Relaxed crystal structures

Mg5ZnO6 (C2/m), relaxed in r2SCAN+U:
{"group": "C2/m", "cell": {"a": 5.164, "b": 8.94, "c": 5.163, "beta": 109.51}, "sites": [["Mg", "2a", 0, 0, 0], ["Mg", "4g", 0, 0.3346, 0], ["Mg", "4h", 0, 0.1669, 0.5], ["Zn", "2d", 0, 0.5, 0.5], ["O", "4i", 0.2467, 0, 0.7535], ["O", "8j", 0.2472, 0.1687, 0.2479]]}

LiCaP (Pnma), relaxed in r2SCAN+U:
{"group": "Pnma", "cell": {"a": 7.057, "b": 4.191, "c": 7.711}, "sites": [["Li", "4c", 0.1465, 0.25, 0.0677], ["Ca", "4c", 0.0151, 0.25, 0.6967], ["P", "4c", 0.2688, 0.25, 0.3971]]}

Ca4Al6O13 (I-43m), relaxed in r2SCAN+U:
{"group": "I-43m", "cell": {"a": 8.795}, "sites": [["Ca", "8c", 0.1538, 0.1538, 0.1538], ["Al", "12d", 0.25, 0.5, 0], ["O", "2a", 0, 0, 0], ["O", "24g", 0.1397, 0.1397, 0.4101]]}

BeGeN2 (Pna21), relaxed in r2SCAN+U:
{"group": "Pna2_1", "cell": {"a": 5.144, "b": 5.906, "c": 4.838}, "sites": [["Be", "4a", 0.0803, 0.1251, 0], ["Ge", "4a", 0.09, 0.6246, -0.0002], ["N", "4a", 0.0739, 0.1171, 0.366], ["N", "4a", 0.0892, 0.6326, 0.3856]]}

BeF2 (P3121), relaxed in r2SCAN+U:
{"group": "P3_121", "cell": {"a": 4.68, "c": 5.139}, "sites": [["Be", "3a", 0.4631, 0, "1/3"], ["F", "6c", 0.1339, 0.7213, 0.4441]]}

BeGeN2 (I-42d), relaxed in r2SCAN+U:
{"group": "I-42d", "cell": {"a": 4.177, "c": 8.429}, "sites": [["Be", "4a", 0, 0, 0], ["Ge", "4b", 0, 0, 0.5], ["N", "8d", 0.2321, 0.25, 0.125]]}
